Relaxed point defects in Sr4Ta2O9 (P-3c1)

Each is one defect in a periodic cell, named by the atoms that it adds and removes. Nearby atoms may have rearranged, and its site needn't be the most stable one. Unless it was free, the lattice is the bulk crystal's, which may come from another functional.

One interstitial Sr atom (O54Sr25Ta12), loosely relaxed in r2SCAN:
91
Lattice="8.8567 5.1134 0 0 10.2268 0 0 0 15.1723" pbc="T T T"
O 6.175 8.493 0.848
O 4.311 10.886 0.849
O 7.313 11.303 0.848
O 1.255 1.205 1.216
O 7.228 5.576 1.214
Sr 8.764 8.454 1.175
O 0.453 8.563 1.214
Sr 2.979 8.665 1.177
Sr 6.055 13.565 1.176
Ta 5.933 10.226 1.594
Ta 0.027 10.227 2.266
O 4.27 3.948 2.558
O 1.326 4.581 2.559
O 3.345 6.815 2.56
Sr 5.972 7.075 3.081
O 4.699 9.35 3.066
O 7.308 9.597 3.066
O 5.79 11.733 3.067
Sr 3.182 11.77 3.081
Sr 8.645 11.837 3.082
Ta 2.981 5.114 3.294
O 1.55 9.902 3.549
O 8.402 6.592 3.553
O 7.842 14.184 3.55
Ta 5.933 10.227 4.584
Sr 5.668 3.452 4.807
Sr 0.2 3.618 4.806
O 2.825 3.58 4.783
O 4.386 5.744 4.783
O 1.732 6.014 4.784
Sr 3.076 8.271 4.805
Ta 0.027 10.228 5.191
O 6.218 8.49 5.292
O 4.287 10.847 5.292
O 7.295 11.341 5.291
O 0.638 1.563 5.999
O 7.227 4.86 6
O 1.077 8.917 5.997
Ta 2.981 5.114 6.268
Sr 2.916 1.863 6.88
Sr 5.827 6.682 6.881
Sr 0.2 6.796 6.881
O 4.392 4.102 7.031
O 1.401 4.397 7.031
O 3.151 6.841 7.03
O 5.503 8.562 8.406
O 7.591 10.688 8.405
O 4.707 11.433 8.406
O 7.525 6.286 8.544
O 1.724 10.816 8.542
O 8.549 13.58 8.543
Sr 8.761 8.468 8.721
Sr 2.996 8.658 8.72
Sr 6.043 13.557 8.721
Ta 0.029 10.228 9.243
Ta 5.934 10.228 9.192
O 4.179 3.859 10.164
O 1.292 4.708 10.164
O 3.471 6.78 10.163
O 0.437 1.649 10.646
O 7.255 4.642 10.649
O 1.253 9.052 10.649
Sr 6.044 6.939 10.699
O 7.067 9.184 10.675
O 4.464 9.769 10.674
O 6.273 11.731 10.675
Sr 3.028 11.774 10.703
Sr 8.727 11.971 10.702
Ta 2.98 5.115 10.895
Ta 0.028 10.228 11.864
Ta 5.934 10.228 12.169
Sr 0.192 3.529 12.273
Sr 5.745 3.492 12.274
Sr 3.003 8.319 12.273
O 2.75 3.61 12.419
O 4.398 5.67 12.42
O 1.791 6.067 12.421
O 7.713 6.43 12.909
O 1.753 10.59 12.908
O 4.809 11.531 12.949
O 8.335 13.669 12.91
O 5.365 8.604 12.951
O 7.623 10.55 12.951
Ta 2.98 5.114 13.864
Sr 3.008 1.896 14.384
Sr 0.179 6.7 14.383
Sr 5.753 6.748 14.38
O 4.456 4.153 14.648
O 1.411 4.316 14.65
Sr 0.028 10.229 14.583
O 3.072 6.87 14.653

One Ta vacancy (O54Sr24Ta11, charge -3), relaxed in r2SCAN:
89
Lattice="8.8567 5.1134 0 0 10.2268 0 0 0 15.1723" pbc="T T T"
Sr 2.22 9.272 0.447
Sr 6.816 13.87 0.42
Sr 8.572 7.557 0.454
O 1.855 1.381 0.763
O 6.777 5.986 0.823
O 0.203 8.011 0.849
O 3.875 3.729 1.327
O 1.262 5.071 1.339
O 3.795 6.663 1.52
Ta 2.936 5.122 2.216
O 7.107 8.92 2.216
O 4.126 9.667 2.323
O 6.182 11.847 2.278
Sr 8.777 11.819 2.74
Sr 3.125 11.99 2.658
Sr 5.985 6.688 2.853
Ta 5.856 10.11 2.981
O 8.515 6.114 3.496
O 1.079 10.727 3.608
O 2.26 3.734 3.749
O 4.458 5.096 3.809
O 2.091 6.317 3.801
Sr 3.129 8.48 4.413
O 7.301 10.629 4.443
O 8.407 13.531 4.44
O 5.615 8.611 4.528
Sr 8.752 8.583 4.468
Sr 5.919 13.355 4.526
O 4.671 11.127 4.58
Ta 2.975 5.018 5.275
Ta 8.824 15.27 5.272
O 7.009 5.009 5.924
Ta 5.949 10.22 5.981
O 0.431 1.661 6.067
O 1.276 4.696 6.115
O 3.43 6.682 6.121
O 1.463 9.27 6.1
O 4.073 3.719 6.155
Sr 0.175 6.903 6.408
Sr 2.844 11.789 6.582
O 7.188 8.995 6.709
O 6.479 11.902 6.695
Sr 5.811 6.919 6.767
O 4.362 9.716 6.88
Sr 0.154 3.249 8.117
Sr 5.974 3.618 8.087
Sr 2.712 8.545 8.218
O 8.519 13.732 8.43
O 1.664 6.282 8.632
O 7.557 6.304 8.588
O 1.637 10.823 8.59
O 2.61 3.448 8.68
O 4.599 5.679 8.691
Ta 8.846 5.144 9.388
Ta 2.938 5.139 9.496
O 7.362 9.302 9.795
O 4.323 9.475 9.841
O 6.005 12.004 9.786
Sr 8.793 12.047 10.335
Sr 2.854 1.679 10.458
Sr 6.011 6.764 10.509
Ta 5.9 10.255 10.547
O 7.381 4.729 10.837
O 1.047 9.118 10.813
O 0.408 1.482 10.865
O 3.784 3.913 11.029
O 1.459 5.066 11.004
O 3.596 6.502 11.018
O 7.239 10.983 12.049
O 5.866 8.743 12.063
Sr 8.542 8.684 12.072
Sr 3.216 8.759 12.081
O 4.606 11.055 12.065
Sr 5.95 13.313 12.069
Ta 8.846 5.126 12.433
Ta 2.963 5.168 12.486
O 7.91 6.541 13.247
O 1.688 10.344 13.237
O 8.094 13.837 13.269
O 1.749 4.014 13.428
O 4.561 4.698 13.444
O 2.583 6.771 13.493
Ta 5.904 10.241 13.587
O 7.469 9.494 14.344
O 5.779 11.974 14.331
Sr 3.311 2.38 14.425
O 4.464 9.291 14.36
Sr 0.358 6.236 14.462
Sr 5.101 6.84 14.593

One Ta vacancy (O54Sr24Ta11, charge -1), loosely relaxed in r2SCAN:
89
Lattice="8.8567 5.1134 0 0 10.2268 0 0 0 15.1723" pbc="T T T"
Sr 8.342 7.887 0.285
Sr 2.68 8.95 0.418
Sr 7.356 14.229 0.526
O 6.803 6.208 0.87
O 0.602 8.156 1.007
O 4.15 10.632 1.518
O 6.829 9.141 1.704
O 3.835 3.866 1.793
O 1.156 5.085 1.787
O 3.634 6.886 1.781
O 6.635 12.125 1.755
O 0.775 0.543 2.246
Ta 5.862 10.547 2.47
O 0.322 1.898 2.569
Ta 2.863 5.311 2.581
Sr 2.785 1.817 3.009
Sr 6.157 6.874 2.951
Sr 8.794 12.512 3.102
O 1.28 10.101 3.481
O 7.542 4.664 3.648
O 5.351 9.004 3.929
O 2.504 3.852 4.128
O 1.85 6.306 4.128
O 7.278 10.778 4.058
O 4.78 11.469 4.087
O 4.352 5.654 4.168
Sr 0.036 3.838 4.268
Sr 5.569 3.495 4.487
Sr 3.079 8.408 4.48
Ta 8.572 5.05 5.2
Ta 5.816 10.262 5.498
Ta 2.897 5.199 5.63
O 0.438 1.63 5.69
O 0.754 8.676 5.653
O 6.999 8.925 6.2
O 7.032 4.851 6.259
O 4.104 9.856 6.31
O 4.074 3.942 6.438
O 1.194 4.727 6.365
O 6.311 11.909 6.361
O 3.333 6.872 6.457
Sr 3.006 1.762 6.994
Sr 8.754 11.814 6.984
Sr 5.753 6.839 7.079
Sr 8.826 8.404 7.965
Sr 5.945 13.62 8.132
Sr 2.921 8.53 8.228
O 1.638 10.625 8.562
O 8.421 13.613 8.647
O 7.667 6.325 8.704
O 7.638 10.388 8.932
O 2.309 3.448 8.979
O 4.643 5.302 9.001
O 5.289 8.503 8.972
O 4.827 11.466 8.968
O 1.928 6.386 9.059
Ta 0.004 10.169 9.479
Ta 5.934 10.13 9.801
Ta 2.969 5.017 9.85
Sr 6.043 6.645 10.606
Sr 2.899 11.712 10.561
Sr 8.855 11.975 10.573
O 1.124 9.045 10.92
O 0.513 1.27 10.992
O 7.457 4.646 10.956
O 6.692 8.828 11.315
O 4.458 10.036 11.318
O 6.651 11.36 11.303
O 3.616 3.627 11.387
O 1.472 5.093 11.443
O 3.828 6.161 11.457
Sr 0.02 3.295 12.13
Sr 3.025 8.325 12.177
Sr 5.936 13.464 12.198
Ta 0.122 10.071 12.54
Ta 2.916 4.876 12.88
Ta 5.931 10.035 12.873
O 8.192 13.629 13.331
O 8.049 6.36 13.388
O 1.769 10.124 13.493
O 5.42 11.638 13.709
O 4.555 4.441 13.836
O 4.811 8.793 13.794
O 7.591 9.717 13.771
O 1.823 3.639 13.863
O 2.519 6.502 13.855
Sr 4.944 6.607 14.825
Sr 0.274 6.222 14.88
Sr 3.763 2.385 15.017

One Ta vacancy (O54Sr24Ta11, charge +1), loosely relaxed in r2SCAN:
89
Lattice="8.8567 5.1134 0 0 10.2268 0 0 0 15.1723" pbc="T T T"
O 4.435 10.937 0.642
Sr 5.583 13.381 0.609
O 6.349 8.583 0.746
Sr 0.097 3.631 0.788
Sr 3.259 8.431 0.759
O 7.39 11.401 0.794
O 5.628 5.425 1.441
O 4.271 6.063 1.429
O 3.186 3.358 1.502
O 1.49 5.566 1.546
Ta 6.016 10.293 1.528
O 1.819 8.855 2.458
Ta 2.924 4.905 2.565
O 0.125 1.952 2.662
Sr 0.079 7.184 2.79
Sr 2.955 11.453 2.796
O 4.734 9.33 2.869
Sr 6.081 7.229 2.954
O 5.638 11.853 2.988
O 7.316 9.805 3.103
O 8.719 5.785 3.255
O 4.366 5.408 4.004
O 2.466 3.57 4.05
O 1.861 6.073 4.124
O 7.719 6.011 4.424
Sr 2.845 8.45 4.537
Ta 5.78 10.317 4.51
Sr 6.03 3.51 4.616
Sr 8.83 8.574 4.68
O 8.632 13.748 4.8
O 3.977 10.738 5.042
O 6.083 8.564 5.217
O 6.873 11.474 5.49
Ta 2.945 5.084 5.556
Ta 8.779 15.219 6.021
O 4.268 3.911 6.333
O 0.378 1.726 6.449
O 1.314 4.583 6.426
O 3.319 6.76 6.38
Sr 2.861 1.862 6.746
Sr 0.211 6.815 6.666
O 1.491 9.33 6.746
Sr 5.736 6.642 6.78
O 7.225 4.604 6.945
O 4.463 11.06 8.242
O 5.994 8.439 8.304
O 7.534 11.005 8.309
Sr 0.081 3.534 8.422
Sr 3.099 8.408 8.438
Sr 5.693 3.343 8.484
O 2.537 3.442 9.005
O 4.631 5.55 9.012
O 1.789 6.347 9.037
Ta 5.969 10.2 9.044
Ta 2.974 5.103 9.912
O 8.519 6.772 9.915
O 1.672 9.653 9.951
O 7.576 14.149 9.97
O 4.673 9.361 10.5
Sr 3.216 11.731 10.521
O 5.854 11.721 10.486
Sr 8.631 11.784 10.532
Sr 5.957 7.077 10.553
O 7.293 9.518 10.558
Ta 0.023 10.202 10.693
O 3.762 3.809 11.396
O 1.483 5.046 11.42
O 3.697 6.393 11.428
Ta 5.929 10.194 12.038
O 1.22 0.965 12.195
O 7.454 5.643 12.24
Sr 8.805 8.269 12.21
O 0.279 8.676 12.233
Sr 2.837 8.666 12.204
Sr 6.166 13.656 12.178
O 4.318 10.915 12.733
O 6.094 8.478 12.811
O 7.301 11.265 12.798
Ta 2.973 5.085 12.932
Ta 0.049 10.198 13.695
O 4.544 4.431 13.844
O 1.641 4.029 13.869
O 2.704 6.746 13.864
Sr 2.777 1.753 14.234
Sr 0.203 6.93 14.269
Sr 6.017 6.558 14.372
O 1.707 9.645 14.439
O 8.649 6.794 14.502
O 7.603 14.209 14.541

One Ta vacancy (O54Sr24Ta11, atomic moments summing to 0.9 μB), loosely relaxed in r2SCAN:
89
Lattice="8.8567 5.1134 0 0 10.2268 0 0 0 15.1723" pbc="T T T"
Sr 8.569 8.07 0.343
Sr 2.683 8.892 0.427
Sr 7.326 14.063 0.486
O 7.078 6.192 0.695
O 0.578 8.089 0.998
O 4.176 10.572 1.538
O 3.782 6.762 1.648
O 1.266 4.93 1.663
O 6.847 9.037 1.722
O 6.681 12.025 1.74
O 3.977 3.795 1.865
O 0.811 0.496 2.224
Ta 2.928 5.255 2.519
Ta 5.89 10.477 2.476
O 0.352 1.836 2.557
Sr 6.101 6.861 2.85
Sr 2.816 1.759 3.045
Sr 8.783 12.491 3.131
O 1.28 10.046 3.446
O 7.505 4.684 3.587
O 5.375 8.927 3.943
O 1.889 6.277 4.02
O 2.54 3.829 4.102
O 7.299 10.716 4.055
O 4.824 11.416 4.081
O 4.375 5.668 4.155
Sr 0.056 3.777 4.273
Sr 5.551 3.495 4.462
Sr 3.085 8.399 4.489
Ta 8.556 5.042 5.152
Ta 5.834 10.257 5.512
Ta 2.892 5.197 5.591
O 0.689 8.631 5.595
O 0.48 1.587 5.662
O 7.023 4.876 6.22
O 6.999 8.917 6.236
O 1.188 4.729 6.33
O 4.106 9.867 6.308
O 4.066 3.956 6.431
O 3.281 6.87 6.445
O 6.333 11.899 6.365
Sr 2.984 1.775 7.027
Sr 8.764 11.815 7.02
Sr 5.728 6.842 7.063
Sr 8.789 8.432 7.963
Sr 5.934 13.637 8.101
Sr 2.907 8.556 8.208
O 1.615 10.667 8.616
O 8.425 13.64 8.643
O 7.64 6.332 8.694
O 2.23 3.504 9.041
O 4.611 5.28 9.038
O 5.252 8.534 8.983
O 7.611 10.41 8.963
O 4.799 11.509 8.99
O 1.937 6.451 9.13
Ta 8.822 15.3 9.493
Ta 5.896 10.161 9.813
Ta 2.944 5.048 9.901
Sr 6.04 6.68 10.584
Sr 2.832 11.73 10.589
Sr 8.812 12.031 10.596
O 7.419 4.637 10.952
O 1.086 9.11 10.969
O 0.398 1.307 11.071
O 6.653 8.861 11.342
O 4.426 10.086 11.34
O 6.62 11.385 11.325
O 3.513 3.632 11.451
O 1.453 5.22 11.542
O 3.884 6.154 11.524
Sr 0 3.381 12.129
Sr 3.004 8.344 12.157
Sr 5.864 13.491 12.15
Ta 0.064 10.08 12.567
Ta 2.923 4.915 12.94
Ta 5.913 10.096 12.887
O 8.18 13.602 13.31
O 7.841 6.322 13.474
O 1.676 10.162 13.531
O 5.467 11.713 13.746
O 4.741 8.892 13.797
O 7.561 9.714 13.8
O 1.783 3.708 13.924
O 4.559 4.445 13.885
O 2.608 6.567 13.906
Sr 5.13 6.682 14.604
Sr 0.338 6.226 14.807
Sr 3.772 2.378 15.052

One Ta vacancy (O54Sr24Ta11, charge -5), relaxed in r2SCAN:
89
Lattice="8.8567 5.1134 0 0 10.2268 0 0 0 15.1723" pbc="T T T"
Sr 8.597 7.601 0.5
Sr 2.284 9.208 0.502
Sr 6.831 13.872 0.501
O 1.831 1.332 0.813
O 6.787 6.034 0.814
O 0.237 7.977 0.814
O 3.88 3.696 1.259
O 1.256 5.018 1.262
O 3.715 6.632 1.264
Ta 2.951 5.114 2.114
O 7.183 9.033 2.233
O 4.227 9.72 2.236
O 6.298 11.935 2.234
Sr 5.782 6.903 2.733
Sr 8.842 11.785 2.733
Sr 3.086 11.995 2.731
Ta 5.904 10.228 2.971
O 2.175 3.823 3.671
O 4.457 5.085 3.67
O 2.221 6.432 3.672
O 7.593 6.272 4.167
O 1.634 10.745 4.168
O 8.487 13.668 4.168
Sr 8.676 8.518 4.483
Sr 3.039 8.681 4.484
O 5.575 8.745 4.49
O 7.354 10.685 4.49
O 4.784 11.256 4.493
Sr 5.998 13.482 4.485
Ta 0 0.002 5.156
Ta 2.952 5.113 5.182
O 4.019 3.768 6.035
O 1.254 4.86 6.037
O 3.585 6.71 6.035
Ta 5.905 10.228 5.959
O 0.332 1.694 6.247
O 7.223 4.555 6.246
O 1.302 9.094 6.246
Sr 6.129 6.695 6.388
Sr -0.001 7.075 6.386
Sr 2.732 11.801 6.383
O 7.077 8.971 6.751
O 4.23 9.842 6.754
O 6.411 11.87 6.753
Sr 0.134 3.298 8.087
Sr 5.936 3.58 8.088
Sr 2.788 8.467 8.091
O 2.595 3.434 8.643
O 4.589 5.646 8.642
O 1.675 6.266 8.643
O 7.619 6.324 8.648
O 1.666 10.696 8.647
O 8.429 13.665 8.647
Ta 0.001 0.002 9.444
Ta 2.953 5.116 9.463
O 7.412 9.349 9.819
O 4.391 9.358 9.82
O 5.91 11.971 9.818
Sr 5.969 6.815 10.363
Sr 2.917 11.881 10.363
Sr 8.829 11.989 10.364
Ta 5.905 10.227 10.559
O 0.515 1.441 10.941
O 7.353 4.839 10.941
O 0.993 9.062 10.94
O 3.796 3.88 10.999
O 1.462 5.003 11
O 3.601 6.462 10.999
Sr 8.556 8.636 12.075
Sr 3.203 8.728 12.075
O 5.9 8.705 12.067
O 4.588 10.993 12.067
O 7.227 10.985 12.066
Sr 5.957 13.318 12.073
Ta 2.953 5.113 12.461
Ta 0.002 10.226 12.502
O 8.001 6.576 13.335
O 1.697 10.239 13.335
O 8.022 13.864 13.333
O 1.753 3.965 13.428
O 4.548 4.647 13.429
O 2.561 6.727 13.429
Ta 5.906 10.227 13.592
O 4.485 9.238 14.345
O 7.475 9.491 14.342
O 5.76 11.954 14.343
Sr 3.288 2.319 14.448
Sr 0.367 6.221 14.449
Sr 5.199 6.8 14.451

One Sr vacancy (O54Sr23Ta12, charge -2), relaxed in r2SCAN:
89
Lattice="8.8567 5.1134 0 0 10.2268 0 0 0 15.1723" pbc="T T T"
Sr 2.952 8.526 0.436
Sr 5.908 13.634 0.367
O 1.095 1.207 1.434
O 3.688 3.555 1.449
O 7.141 5.261 1.441
O 1.361 5.45 1.44
O 4.047 6.513 1.443
O 0.661 8.577 1.436
O 6.408 8.677 1.436
O 4.148 10.477 1.438
O 6.892 11.64 1.446
Ta 2.994 5.146 2.289
Ta 0.008 10.175 2.284
Ta 5.859 10.246 2.286
Sr 2.915 1.712 3.03
Sr 0.011 6.782 3.03
Sr 5.935 6.845 3.029
O 2.268 3.855 3.838
O 8.119 6.341 3.83
O 7.34 10.257 3.834
O 4.449 5.187 3.885
O 2.219 6.384 3.865
O 5.17 8.956 3.861
O 1.47 10.218 3.859
O 5.098 11.486 3.881
O 8.167 14.014 3.877
Sr 0.004 3.41 4.498
Sr 5.904 3.408 4.559
Sr 2.956 8.519 4.61
Ta 2.957 5.119 5.376
Ta 0.007 10.221 5.37
Ta 5.9 10.225 5.372
O 0.645 1.615 6.198
O 4.026 3.76 6.23
O 1.234 4.858 6.204
O 7.151 4.864 6.223
O 6.985 8.862 6.2
O 6.545 11.83 6.225
O 3.566 6.714 6.265
O 1.08 8.894 6.259
O 4.213 9.957 6.261
Sr 0.009 6.826 7.142
Sr 5.895 6.817 7.142
Sr 2.96 11.922 7.141
Sr 0.001 3.408 8.026
Sr 2.952 8.522 8.083
Sr 5.907 13.635 8.062
O 2.33 3.512 8.933
O 4.656 5.394 8.933
O 1.851 6.465 8.946
O 7.782 6.453 8.928
O 5.287 8.595 8.942
O 1.723 10.508 8.941
O 7.605 10.489 8.929
O 4.811 11.559 8.926
O 8.254 13.726 8.926
Ta 2.946 5.121 9.785
Ta 0.012 10.23 9.779
Ta 5.903 10.217 9.779
Sr 2.943 1.741 10.649
Sr 5.946 6.81 10.652
Sr 8.828 11.904 10.651
O 0.677 1.286 11.311
O 3.788 3.915 11.276
O 7.403 4.983 11.267
O 1.502 5.061 11.316
O 3.653 6.445 11.29
O 0.81 8.958 11.286
O 6.683 9.001 11.311
O 4.403 10.16 11.285
O 6.518 11.553 11.269
Sr 5.905 3.411 12.193
Sr 2.954 8.521 12.182
Sr 0.001 3.41 12.38
Ta 0.006 10.124 12.846
Ta 5.814 10.275 12.846
Ta 3.039 5.169 12.851
O 2.094 3.737 13.624
O 8.085 6.543 13.613
O 7.527 10.18 13.618
O 4.752 5.041 13.711
O 2.279 6.695 13.741
O 4.877 8.853 13.736
O 1.707 10.028 13.737
O 5.067 11.821 13.705
O 7.898 13.816 13.704
Sr 2.717 1.807 14.86
Sr 0.036 6.557 14.86
Sr 6.11 6.976 14.858

One Sr vacancy (O54Sr23Ta12), loosely relaxed in r2SCAN:
89
Lattice="8.8567 5.1134 0 0 10.2268 0 0 0 15.1723" pbc="T T T"
O 8.494 6.308 0.026
O 5.8 8.48 0.716
Sr 5.76 13.354 0.722
Sr 3.13 8.343 0.83
O 4.287 10.946 0.8
O 7.195 11.261 0.773
O 0.207 1.187 1.409
O 1.427 5.644 1.443
O 4.201 6.194 1.447
O 3.406 3.465 1.45
Ta 5.874 10.158 1.539
O 7.107 4.323 2.324
O 1.186 8.775 2.265
Ta 2.96 5.07 2.355
Sr 8.578 11.741 2.934
Ta 8.8 15.135 2.895
Sr 5.897 7.093 2.968
O 4.523 9.328 3.027
O 7.167 9.531 3.023
Sr 3.227 11.779 2.981
O 5.719 11.748 3.053
O 2.391 3.695 3.959
O 4.403 5.365 3.973
O 1.964 6.261 3.965
O 1.233 10.926 4.181
O 7.62 5.996 4.398
Sr 2.64 8.616 4.546
O 8.671 13.827 4.541
Sr 6.066 3.565 4.585
Sr 8.855 8.351 4.562
Ta 5.835 10.224 4.556
O 6.088 8.482 5.249
O 4.203 10.874 5.279
O 7.247 11.258 5.271
Ta 2.913 5.143 5.4
Ta 8.79 5.204 5.919
O 4.212 4.014 6.315
O 1.265 4.616 6.29
O 3.233 6.841 6.288
O 0.198 1.819 6.685
Sr 5.674 6.63 6.728
Sr 0.252 6.878 6.664
O 1.423 9.377 6.669
Sr 2.829 1.992 6.776
O 7.264 4.533 6.811
O 5.73 8.58 8.278
O 7.52 11.068 8.307
O 4.497 11.361 8.345
Sr 0.047 3.635 8.403
Sr 3.045 8.531 8.365
Sr 5.749 3.501 8.514
O 4.611 5.677 8.923
O 2.487 3.54 8.973
O 1.742 6.476 8.955
Ta 5.932 10.314 9.054
Ta 2.942 5.224 9.799
O 1.643 9.921 9.866
O 8.474 6.972 10.11
O 7.506 14.425 10.155
Sr 5.899 7.183 10.511
O 7.19 9.487 10.501
O 4.579 9.598 10.547
O 5.999 11.804 10.572
Sr 8.643 11.84 10.573
Sr 3.267 11.895 10.601
Ta 0.096 0.164 10.79
O 3.929 3.99 11.261
O 1.506 5.05 11.283
O 3.612 6.534 11.306
Ta 5.917 10.261 12.072
Sr 8.802 8.437 12.219
O 0.379 8.742 12.17
Sr 6.178 13.676 12.246
O 1.209 1.048 12.316
Sr 2.917 8.697 12.284
O 7.53 5.747 12.627
Ta 3.081 5.128 12.821
O 5.759 8.495 12.763
O 7.564 10.879 12.767
O 4.532 11.3 12.855
O 1.78 4.052 13.688
O 4.644 4.557 13.788
O 2.786 6.752 13.817
Ta 0.058 9.92 13.763
Sr 5.864 6.642 14.412
O 1.802 9.66 14.439
Sr 2.687 1.858 14.5
Sr 0.309 6.274 14.54
O 7.781 13.737 14.451

One Sr vacancy (O54Sr23Ta12, charge +1, atomic moments summing to 0.8 μB), loosely relaxed in r2SCAN:
89
Lattice="8.8567 5.1134 0 0 10.2268 0 0 0 15.1723" pbc="T T T"
O 5.885 8.582 0.624
O 4.286 10.975 0.732
O 7.187 11.447 0.706
Sr 5.73 3.312 0.91
Sr 3.179 8.391 0.913
O 3.243 3.556 1.328
O 1.664 6.112 1.314
O 4.448 6.074 1.369
Ta 5.916 10.252 1.48
Ta 3.016 5.178 2.307
O 8.757 6.817 2.375
O 1.564 9.423 2.399
O 7.376 14.401 2.408
Sr 6.11 7.144 2.882
O 7.261 9.758 2.942
Sr 3.077 11.767 2.883
Sr 8.619 11.935 2.87
O 4.665 9.301 2.963
O 5.602 11.824 2.985
Ta 0.008 0.014 3.114
O 2.444 3.777 3.855
O 4.433 5.442 3.911
O 1.996 6.312 3.929
Sr 0.026 3.191 4.443
Ta 5.871 10.288 4.472
O 1.303 0.806 4.638
Sr 6.15 3.595 4.575
Sr 2.71 8.694 4.61
O 7.532 5.87 4.651
O 0.038 8.717 4.673
O 6.322 8.584 5.183
O 4.207 10.748 5.233
O 7.145 11.478 5.22
Ta 2.95 5.148 5.347
Ta 0.012 0.046 6.104
O 4.223 3.962 6.227
O 1.292 4.62 6.224
O 3.3 6.806 6.323
Sr 5.857 6.634 6.536
Sr 0.22 6.908 6.511
Sr 2.782 1.904 6.585
O 0.127 1.781 6.875
O 7.313 4.381 6.888
O 1.457 9.3 6.912
O 5.982 8.48 8.24
O 4.384 11.05 8.232
O 7.409 11.192 8.237
Sr 0.075 3.698 8.283
Sr 5.802 13.49 8.267
Sr 3.088 8.439 8.384
O 2.619 3.383 8.837
O 4.743 5.555 8.83
Ta 5.928 10.234 8.963
O 1.643 6.075 9.154
Ta 3.146 5.026 9.617
O 8.554 6.896 9.948
O 1.67 9.69 10.026
O 7.548 14.231 10.012
Sr 5.968 7.155 10.407
Sr 3.213 11.746 10.439
O 4.677 9.388 10.455
O 7.328 9.588 10.476
O 5.818 11.76 10.464
Sr 8.509 11.898 10.466
Ta 0.002 0.089 10.669
O 3.589 3.949 11.237
O 3.482 6.457 11.178
Ta 5.915 10.245 11.979
O 7.47 5.674 12.222
Sr 8.6 8.215 12.232
O 0.298 8.62 12.243
Sr 2.896 8.814 12.225
Sr 6.197 13.621 12.229
O 1.151 0.991 12.266
O 6.075 8.478 12.676
O 4.318 10.991 12.692
O 7.32 11.274 12.71
Ta 3.182 5.323 12.792
O 1.415 4.768 12.977
Ta 0.07 9.981 13.609
O 4.49 4.354 13.744
O 3.224 6.927 13.793
Sr 2.873 1.889 14.408
Sr 5.807 6.659 14.432
Sr 0.225 6.451 14.469
O 1.683 9.648 14.48
O 7.483 14.286 14.461
O 8.384 6.764 14.564
O 0.388 2.654 14.778

Ta in place of one Sr atom (O54Sr23Ta13, charge +3), loosely relaxed in r2SCAN:
90
Lattice="8.8567 5.1134 0 0 10.2268 0 0 0 15.1723" pbc="T T T"
Sr 2.949 8.524 0.307
Sr 5.904 13.634 0.41
Sr 8.855 8.52 0.528
O 1.18 1.35 1.365
O 3.516 3.563 1.417
O 7.231 5.396 1.418
O 1.19 5.46 1.363
O 3.993 6.504 1.408
O 6.481 8.527 1.364
O 0.682 8.63 1.413
O 4.177 10.434 1.41
O 6.962 11.491 1.418
Ta 2.891 5.204 2.159
Ta 5.854 10.128 2.16
Ta 0.107 10.236 2.164
Sr 3.018 1.778 3.054
Sr 5.931 6.719 3.052
Sr 8.756 11.955 3.052
O 1.671 3.707 3.808
O 4.187 4.896 3.778
O 2.154 6.324 3.793
O 8.275 6.923 3.801
O 5.253 8.931 3.797
O 7.762 9.818 3.803
O 1.446 10.31 3.8
O 5.473 11.405 3.779
O 8.05 14.376 3.781
Sr 2.95 8.52 4.562
Sr 5.903 3.408 4.683
Ta 8.855 8.516 4.717
Ta 0.02 0.109 5.32
Ta 2.84 5.075 5.317
Ta 5.985 10.151 5.319
O 0.617 1.868 6.063
O 3.857 3.667 6.11
O 1.016 4.714 6.06
O 7.149 5.046 6.114
O 7.212 8.752 6.058
O 6.702 11.733 6.111
O 3.448 6.611 6.201
O 1.047 9.043 6.205
O 4.353 9.909 6.202
Sr 0.035 6.831 7.238
Sr 5.869 6.837 7.237
Sr 2.947 11.893 7.237
Sr 5.903 3.409 8.174
Sr 2.948 8.52 8.158
Sr 8.855 8.519 8.201
O 7.764 6.438 8.949
O 7.597 10.506 8.949
O 2.345 3.507 8.951
O 4.659 5.363 8.957
O 1.885 6.447 8.958
O 5.28 8.636 8.954
O 1.687 10.484 8.955
O 4.832 11.579 8.953
O 8.219 13.734 8.955
Ta 2.957 5.105 9.846
Ta 8.845 5.111 9.844
Ta 5.906 10.235 9.843
Sr 2.941 1.705 10.642
Sr 0.001 6.809 10.643
Sr 5.909 6.826 10.643
O 0.697 1.279 11.355
O 3.701 3.85 11.372
O 1.493 5.082 11.359
O 7.386 5.09 11.368
O 3.674 6.38 11.358
O 0.738 8.967 11.354
O 6.663 8.981 11.355
O 4.442 10.213 11.352
O 6.616 11.509 11.367
Sr 2.951 8.52 12.125
Sr 0 3.409 12.205
Sr 5.902 3.409 12.182
Ta 2.953 5.114 12.914
Ta 5.9 10.227 12.91
Ta 8.855 15.337 12.911
O 1.89 3.787 13.804
O 4.643 4.875 13.808
O 2.3 6.712 13.761
O 8.236 6.694 13.801
O 4.845 8.863 13.758
O 1.708 9.993 13.758
O 7.581 9.972 13.801
O 5.262 11.811 13.804
O 7.804 13.991 13.804
Sr 2.926 1.73 14.668
Sr 5.937 6.827 14.668
Sr 8.847 11.894 14.668
